Relaxed crystal structures

Co2VO4 (I41/amd), relaxed in r2SCAN+U:
{"group": "I4_1/amd", "origin": 2, "cell": {"a": 5.973, "c": 8.23}, "sites": [["V", "4a", 0, 0.75, 0.125], ["Co", "8d", 0, 0, 0.5], ["O", "16h", 0, 0.4961, 0.245]]}

Mn2V3O8 (Cm), relaxed in r2SCAN+U:
{"group": "Cm", "cell": {"a": 10.169, "b": 5.951, "c": 6.064, "beta": 125.26}, "sites": [["Mn", "2a", 0, 0, 0], ["Mn", "2a", 0.2626, 0, 0.7402], ["V", "2a", 0.6291, 0, 0.4014], ["V", "4b", 0.3625, 0.2508, 0.3523], ["O", "2a", 0.3821, 0, 0.5722], ["O", "2a", 0.3868, 0, 0.1552], ["O", "2a", 0.8706, 0, 0.5897], ["O", "2a", 0.8894, 0, 0.1798], ["O", "4b", 0.1131, 0.2661, 0.5677], ["O", "4b", 0.1519, 0.2669, 0.1649]]}
